Relaxed surfaces of Co2Pt4Cr (C2/m)

Miller indices refer to the conventional cell with roughly a = 9.3 Å, b = 5.5 Å, c = 15.6 Å, beta = 100.0°. A slab's termination, or an adsorbate's site, needn't be the most stable one. Unless it was free, the lattice is the bulk crystal's, which may come from another functional.

A (001) slab (8 Co, 4 Cr and 16 Pt atoms, net moment 6.2 μB), relaxed in r2SCAN:
28
Lattice="5.4003 0 0 2.6462 4.7075 0 0 0 27.5175" pbc="T T F"
Pt 1.457 0.853 7.132
Pt 4.134 0.835 7.206
Pt 2.754 3.194 7.206
Co 5.488 3.211 7.257
Co 6.84 4.002 9.34
Cr 2.829 1.655 9.36
Pt 5.52 1.657 9.436
Pt 4.15 4 9.436
Cr 0.22 0.129 11.582
Pt 2.926 0.127 11.582
Pt 1.545 2.489 11.582
Co 4.241 2.481 11.579
Co 1.62 0.948 13.759
Pt 4.32 0.948 13.759
Pt 2.943 3.302 13.759
Co 5.644 3.302 13.759
Cr 3.021 1.767 15.935
Pt 5.715 1.769 15.936
Pt 4.342 4.115 15.936
Co 7.046 4.122 15.938
Pt 3.121 0.239 18.081
Pt 1.737 2.604 18.081
Cr 0.412 0.241 18.157
Co 4.447 2.602 18.177
Pt 4.507 1.06 20.311
Pt 3.133 3.409 20.311
Co 5.799 3.392 20.26
Pt 1.783 1.043 20.385

A (001) slab with H added as an adsorbate (24 Co, 12 Cr, 1 H and 48 Pt atoms, net moment 18.8 μB), relaxed in r2SCAN with the first 48 atoms held:
85
Lattice="8.0464 4.7075 0 -0.108 9.415 0 0 0 27.5175" pbc="T T F"
Pt 1.457 0.853 5.882
Pt 4.103 5.56 5.882
Pt 6.75 10.268 5.882
Co 0.088 3.211 6.007
Pt 2.754 3.194 5.956
Co 5.488 3.211 6.007
Pt 1.38 5.543 5.956
Pt 6.78 5.543 5.956
Pt 0 7.902 5.956
Co 2.734 7.919 6.007
Pt 5.4 7.902 5.956
Pt 4.026 10.25 5.956
Cr 2.829 1.655 8.11
Co 1.44 4.002 8.09
Co 6.84 4.002 8.09
Cr 0.075 6.362 8.11
Cr 5.475 6.362 8.11
Co 4.086 8.709 8.09
Pt 0.12 1.657 8.186
Pt 4.15 4 8.186
Pt 2.766 6.365 8.186
Pt 1.395 8.707 8.186
Pt 6.796 8.707 8.186
Pt 5.412 11.072 8.186
Cr 0.22 0.129 10.332
Pt 1.545 2.489 10.332
Co 4.241 2.481 10.329
Pt 0.172 4.835 10.332
Cr 2.866 4.836 10.332
Pt 5.572 4.835 10.332
Co 1.487 7.189 10.329
Pt 4.191 7.196 10.332
Co 6.887 7.189 10.329
Pt 2.818 9.542 10.332
Cr 5.512 9.544 10.332
Pt 6.837 11.904 10.332
Co 1.62 0.948 12.509
Co 0.243 3.302 12.509
Pt 2.943 3.302 12.509
Co 5.644 3.302 12.509
Pt 1.566 5.655 12.509
Co 4.266 5.655 12.509
Pt 6.967 5.655 12.509
Pt 0.189 8.009 12.509
Co 2.889 8.009 12.509
Pt 5.59 8.009 12.509
Pt 4.212 10.363 12.509
Co 6.913 10.363 12.509
Pt 0.309 1.761 14.69
Cr 3.009 1.762 14.676
Co 1.64 4.118 14.683
Pt 4.335 4.11 14.688
Co 7.035 4.115 14.682
Cr 0.261 6.465 14.687
Pt 2.952 6.473 14.686
Cr 5.66 6.47 14.682
Pt 1.58 8.818 14.688
Co 4.287 8.823 14.687
Pt 6.989 8.82 14.685
Pt 5.599 11.18 14.695
Pt 1.738 2.601 16.829
Pt 0.347 4.938 16.843
Pt 5.758 4.93 16.828
Pt 4.377 7.31 16.83
Pt 3.02 9.664 16.835
Pt 7.012 12.009 16.834
Cr 3.042 4.955 16.906
Co 1.688 7.292 16.921
Co 7.072 7.312 16.925
Cr 0.298 9.647 16.91
Cr 5.702 9.638 16.916
Co 4.333 11.996 16.942
Co 0.399 3.381 19.011
Co 5.794 3.419 19.023
Co 3.043 8.087 19.004
Pt 1.78 1.04 19.122
Pt 3.123 3.406 19.059
Pt 4.423 5.744 19.129
Pt 1.749 5.763 19.059
Pt 7.153 5.756 19.056
Pt 0.386 8.115 19.053
Pt 5.781 8.092 19.064
Pt 4.37 10.457 19.121
Pt 7.099 10.443 19.186
H 5.738 10.8 20.206

A (001) slab with H added as an adsorbate (24 Co, 12 Cr, 1 H and 48 Pt atoms, net moment 18.9 μB), relaxed in r2SCAN with the first 48 atoms held:
85
Lattice="8.0464 4.7075 0 -0.108 9.415 0 0 0 27.5175" pbc="T T F"
Pt 1.457 0.853 5.882
Pt 4.103 5.56 5.882
Pt 6.75 10.268 5.882
Co 0.088 3.211 6.007
Pt 2.754 3.194 5.956
Co 5.488 3.211 6.007
Pt 1.38 5.543 5.956
Pt 6.78 5.543 5.956
Pt 0 7.902 5.956
Co 2.734 7.919 6.007
Pt 5.4 7.902 5.956
Pt 4.026 10.25 5.956
Cr 2.829 1.655 8.11
Co 1.44 4.002 8.09
Co 6.84 4.002 8.09
Cr 0.075 6.362 8.11
Cr 5.475 6.362 8.11
Co 4.086 8.709 8.09
Pt 0.12 1.657 8.186
Pt 4.15 4 8.186
Pt 2.766 6.365 8.186
Pt 1.395 8.707 8.186
Pt 6.796 8.707 8.186
Pt 5.412 11.072 8.186
Cr 0.22 0.129 10.332
Pt 1.545 2.489 10.332
Co 4.241 2.481 10.329
Pt 0.172 4.835 10.332
Cr 2.866 4.836 10.332
Pt 5.572 4.835 10.332
Co 1.487 7.189 10.329
Pt 4.191 7.196 10.332
Co 6.887 7.189 10.329
Pt 2.818 9.542 10.332
Cr 5.512 9.544 10.332
Pt 6.837 11.904 10.332
Co 1.62 0.948 12.509
Co 0.243 3.302 12.509
Pt 2.943 3.302 12.509
Co 5.644 3.302 12.509
Pt 1.566 5.655 12.509
Co 4.266 5.655 12.509
Pt 6.967 5.655 12.509
Pt 0.189 8.009 12.509
Co 2.889 8.009 12.509
Pt 5.59 8.009 12.509
Pt 4.212 10.363 12.509
Co 6.913 10.363 12.509
Pt 0.306 1.763 14.692
Cr 3.009 1.76 14.697
Co 1.63 4.118 14.673
Pt 4.329 4.108 14.688
Co 7.031 4.114 14.678
Cr 0.254 6.463 14.679
Pt 2.948 6.469 14.691
Cr 5.65 6.469 14.679
Pt 1.579 8.818 14.692
Co 4.281 8.818 14.673
Pt 6.976 8.815 14.691
Pt 5.594 11.176 14.688
Pt 0.36 4.928 16.833
Pt 5.758 4.946 16.827
Pt 4.365 7.314 16.833
Pt 7.025 12.011 16.827
Cr 0.389 0.228 16.904
Pt 1.712 2.581 16.853
Co 4.428 2.591 16.926
Cr 3.047 4.928 16.908
Co 1.666 7.313 16.925
Co 7.083 7.284 16.925
Pt 2.98 9.643 16.853
Cr 5.681 9.657 16.908
Co 0.389 3.397 19.026
Co 5.789 3.387 19
Co 3.044 8.09 19.026
Pt 3.13 3.414 19.062
Pt 1.747 5.768 19.056
Pt 4.422 5.75 19.125
Pt 7.145 5.764 19.053
Pt 0.371 8.111 19.053
Pt 5.776 8.111 19.056
Pt 4.402 10.471 19.062
Pt 7.072 10.452 19.125
Pt 1.793 1.049 19.227
H 1.553 0.908 20.76

A (001) slab with H added as an adsorbate (24 Co, 12 Cr, 1 H and 48 Pt atoms, net moment 18.5 μB), relaxed in r2SCAN with the first 48 atoms held:
85
Lattice="8.0464 4.7075 0 -0.108 9.415 0 0 0 27.5175" pbc="T T F"
Pt 1.457 0.853 5.882
Pt 4.103 5.56 5.882
Pt 6.75 10.268 5.882
Co 0.088 3.211 6.007
Pt 2.754 3.194 5.956
Co 5.488 3.211 6.007
Pt 1.38 5.543 5.956
Pt 6.78 5.543 5.956
Pt 0 7.902 5.956
Co 2.734 7.919 6.007
Pt 5.4 7.902 5.956
Pt 4.026 10.25 5.956
Cr 2.829 1.655 8.11
Co 1.44 4.002 8.09
Co 6.84 4.002 8.09
Cr 0.075 6.362 8.11
Cr 5.475 6.362 8.11
Co 4.086 8.709 8.09
Pt 0.12 1.657 8.186
Pt 4.15 4 8.186
Pt 2.766 6.365 8.186
Pt 1.395 8.707 8.186
Pt 6.796 8.707 8.186
Pt 5.412 11.072 8.186
Cr 0.22 0.129 10.332
Pt 1.545 2.489 10.332
Co 4.241 2.481 10.329
Pt 0.172 4.835 10.332
Cr 2.866 4.836 10.332
Pt 5.572 4.835 10.332
Co 1.487 7.189 10.329
Pt 4.191 7.196 10.332
Co 6.887 7.189 10.329
Pt 2.818 9.542 10.332
Cr 5.512 9.544 10.332
Pt 6.837 11.904 10.332
Co 1.62 0.948 12.509
Co 0.243 3.302 12.509
Pt 2.943 3.302 12.509
Co 5.644 3.302 12.509
Pt 1.566 5.655 12.509
Co 4.266 5.655 12.509
Pt 6.967 5.655 12.509
Pt 0.189 8.009 12.509
Co 2.889 8.009 12.509
Pt 5.59 8.009 12.509
Pt 4.212 10.363 12.509
Co 6.913 10.363 12.509
Pt 0.309 1.765 14.687
Cr 3.016 1.769 14.685
Co 1.642 4.119 14.69
Pt 4.342 4.111 14.683
Cr 0.263 6.477 14.689
Pt 2.955 6.475 14.683
Cr 5.664 6.472 14.681
Pt 1.581 8.819 14.687
Co 4.285 8.827 14.682
Pt 6.987 8.819 14.689
Pt 5.606 11.181 14.685
Co 6.935 13.533 14.687
Pt 1.728 2.605 16.835
Pt 5.763 4.945 16.825
Pt 0.365 4.957 16.838
Pt 4.378 7.309 16.818
Pt 3.005 9.656 16.824
Pt 7.019 12.006 16.843
Co 4.443 2.599 16.925
Cr 3.046 4.941 16.894
Co 1.691 7.296 16.944
Co 7.091 7.31 16.938
Cr 0.296 9.649 16.906
Cr 5.695 9.644 16.894
Co 0.385 3.351 19.015
Co 5.785 3.394 18.999
Co 3.028 8.094 18.988
Pt 4.387 10.472 19.044
Pt 3.136 3.396 19.056
Pt 4.409 5.749 19.109
Pt 1.764 5.753 19.128
Pt 7.129 5.755 19.058
Pt 0.362 8.121 19.062
Pt 5.746 8.105 19.055
Pt 1.667 10.448 19.129
Pt 7.03 10.459 19.197
H 0.34 5.095 20.049

A (001) slab with O added as an adsorbate (24 Co, 12 Cr, 1 O and 48 Pt atoms, net moment 19.1 μB), relaxed in r2SCAN with the first 48 atoms held:
85
Lattice="8.0464 4.7075 0 -0.108 9.415 0 0 0 27.5175" pbc="T T F"
Pt 1.457 0.853 5.882
Pt 4.103 5.56 5.882
Pt 6.75 10.268 5.882
Co 0.088 3.211 6.007
Pt 2.754 3.194 5.956
Co 5.488 3.211 6.007
Pt 1.38 5.543 5.956
Pt 6.78 5.543 5.956
Pt 0 7.902 5.956
Co 2.734 7.919 6.007
Pt 5.4 7.902 5.956
Pt 4.026 10.25 5.956
Cr 2.829 1.655 8.11
Co 1.44 4.002 8.09
Co 6.84 4.002 8.09
Cr 0.075 6.362 8.11
Cr 5.475 6.362 8.11
Co 4.086 8.709 8.09
Pt 0.12 1.657 8.186
Pt 4.15 4 8.186
Pt 2.766 6.365 8.186
Pt 1.395 8.707 8.186
Pt 6.796 8.707 8.186
Pt 5.412 11.072 8.186
Cr 0.22 0.129 10.332
Pt 1.545 2.489 10.332
Co 4.241 2.481 10.329
Pt 0.172 4.835 10.332
Cr 2.866 4.836 10.332
Pt 5.572 4.835 10.332
Co 1.487 7.189 10.329
Pt 4.191 7.196 10.332
Co 6.887 7.189 10.329
Pt 2.818 9.542 10.332
Cr 5.512 9.544 10.332
Pt 6.837 11.904 10.332
Co 1.62 0.948 12.509
Co 0.243 3.302 12.509
Pt 2.943 3.302 12.509
Co 5.644 3.302 12.509
Pt 1.566 5.655 12.509
Co 4.266 5.655 12.509
Pt 6.967 5.655 12.509
Pt 0.189 8.009 12.509
Co 2.889 8.009 12.509
Pt 5.59 8.009 12.509
Pt 4.212 10.363 12.509
Co 6.913 10.363 12.509
Pt 0.313 1.768 14.683
Cr 3.017 1.766 14.687
Co 1.64 4.123 14.681
Pt 4.338 4.115 14.688
Cr 0.261 6.472 14.696
Pt 2.955 6.476 14.682
Cr 5.664 6.472 14.685
Pt 1.584 8.825 14.684
Co 4.284 8.832 14.688
Pt 6.992 8.826 14.682
Pt 5.603 11.186 14.689
Co 6.929 13.531 14.696
Pt 1.732 2.611 16.819
Pt 5.756 4.928 16.848
Pt 4.381 7.31 16.823
Cr 0.401 0.235 16.89
Pt 0.336 4.944 16.861
Cr 3.048 4.954 16.897
Co 1.684 7.31 16.906
Co 7.09 7.307 16.92
Cr 5.692 9.644 16.893
Pt 3.023 9.659 16.853
Co 4.332 12.01 16.933
Pt 7.008 12.013 16.859
Co 0.402 3.401 19.011
Pt 3.088 3.432 19.045
Pt 1.783 5.787 19.045
Pt 7.163 5.768 19.049
Pt 0.431 8.136 19.035
Co 3.068 8.106 19.005
Pt 5.792 8.087 19.05
Pt 1.763 1.073 19.11
Pt 4.43 5.763 19.131
Pt 4.343 10.447 19.089
Co 5.788 3.486 19.161
Pt 7.166 10.416 19.191
O 5.728 11.401 20.273

A (001) slab (24 Co, 12 Cr and 48 Pt atoms, net moment 18.8 μB), relaxed in r2SCAN with the first 48 atoms held:
84
Lattice="8.0464 4.7075 0 -0.108 9.415 0 0 0 27.5175" pbc="T T F"
Pt 1.457 0.853 5.882
Pt 4.103 5.56 5.882
Pt 6.75 10.268 5.882
Co 0.088 3.211 6.007
Pt 2.754 3.194 5.956
Co 5.488 3.211 6.007
Pt 1.38 5.543 5.956
Pt 6.78 5.543 5.956
Pt 0 7.902 5.956
Co 2.734 7.919 6.007
Pt 5.4 7.902 5.956
Pt 4.026 10.25 5.956
Cr 2.829 1.655 8.11
Co 1.44 4.002 8.09
Co 6.84 4.002 8.09
Cr 0.075 6.362 8.11
Cr 5.475 6.362 8.11
Co 4.086 8.709 8.09
Pt 0.12 1.657 8.186
Pt 4.15 4 8.186
Pt 2.766 6.365 8.186
Pt 1.395 8.707 8.186
Pt 6.796 8.707 8.186
Pt 5.412 11.072 8.186
Cr 0.22 0.129 10.332
Pt 1.545 2.489 10.332
Co 4.241 2.481 10.329
Pt 0.172 4.835 10.332
Cr 2.866 4.836 10.332
Pt 5.572 4.835 10.332
Co 1.487 7.189 10.329
Pt 4.191 7.196 10.332
Co 6.887 7.189 10.329
Pt 2.818 9.542 10.332
Cr 5.512 9.544 10.332
Pt 6.837 11.904 10.332
Co 1.62 0.948 12.509
Co 0.243 3.302 12.509
Pt 2.943 3.302 12.509
Co 5.644 3.302 12.509
Pt 1.566 5.655 12.509
Co 4.266 5.655 12.509
Pt 6.967 5.655 12.509
Pt 0.189 8.009 12.509
Co 2.889 8.009 12.509
Pt 5.59 8.009 12.509
Pt 4.212 10.363 12.509
Co 6.913 10.363 12.509
Pt 0.304 1.763 14.689
Cr 3.005 1.761 14.674
Co 1.633 4.121 14.688
Pt 4.332 4.109 14.691
Cr 0.261 6.47 14.685
Pt 2.953 6.472 14.684
Cr 5.658 6.471 14.683
Pt 1.578 8.818 14.69
Co 4.286 8.823 14.685
Pt 6.985 8.82 14.683
Pt 5.6 11.182 14.687
Co 6.926 13.528 14.684
Pt 1.731 2.597 16.831
Pt 0.352 4.939 16.832
Pt 5.755 4.934 16.829
Pt 4.373 7.306 16.83
Pt 3.003 9.655 16.83
Pt 7.007 12.01 16.829
Cr 0.399 0.233 16.911
Cr 3.037 4.954 16.908
Co 1.686 7.287 16.924
Co 7.068 7.316 16.931
Cr 5.696 9.638 16.905
Co 4.325 11.998 16.931
Co 0.386 3.388 19.004
Co 5.79 3.395 19.021
Co 3.036 8.095 19.008
Pt 1.773 1.04 19.133
Pt 3.127 3.399 19.057
Pt 4.418 5.747 19.127
Pt 1.743 5.762 19.063
Pt 7.142 5.762 19.056
Pt 0.37 8.11 19.052
Pt 5.766 8.112 19.062
Pt 7.067 10.448 19.132
Pt 4.392 10.477 19.063
